Relaxed surfaces of TlYS2 (R-3m)

Miller indices refer to the conventional cell with roughly a = 4.0 Å, c = 22.2 Å. A slab's termination, or an adsorbate's site, needn't be the most stable one. Unless it was free, the lattice is the bulk crystal's, which may come from another functional.

A (0001) slab (4 S, 2 Tl and 2 Y atoms), relaxed in r2SCAN+rVV10 with the first 3 atoms held:
8
Lattice="3.9945 0 0 -1.9972 3.4593 0 0 0 27.977" pbc="T T F"
Tl 0 0 12.871
S 0 2.306 15.106
Y 1.997 1.153 16.599
S 0 0 8.029
Y 0 2.306 9.3
S 1.997 1.153 10.991
S 0 0 18.208
Tl 0 2.306 20.212
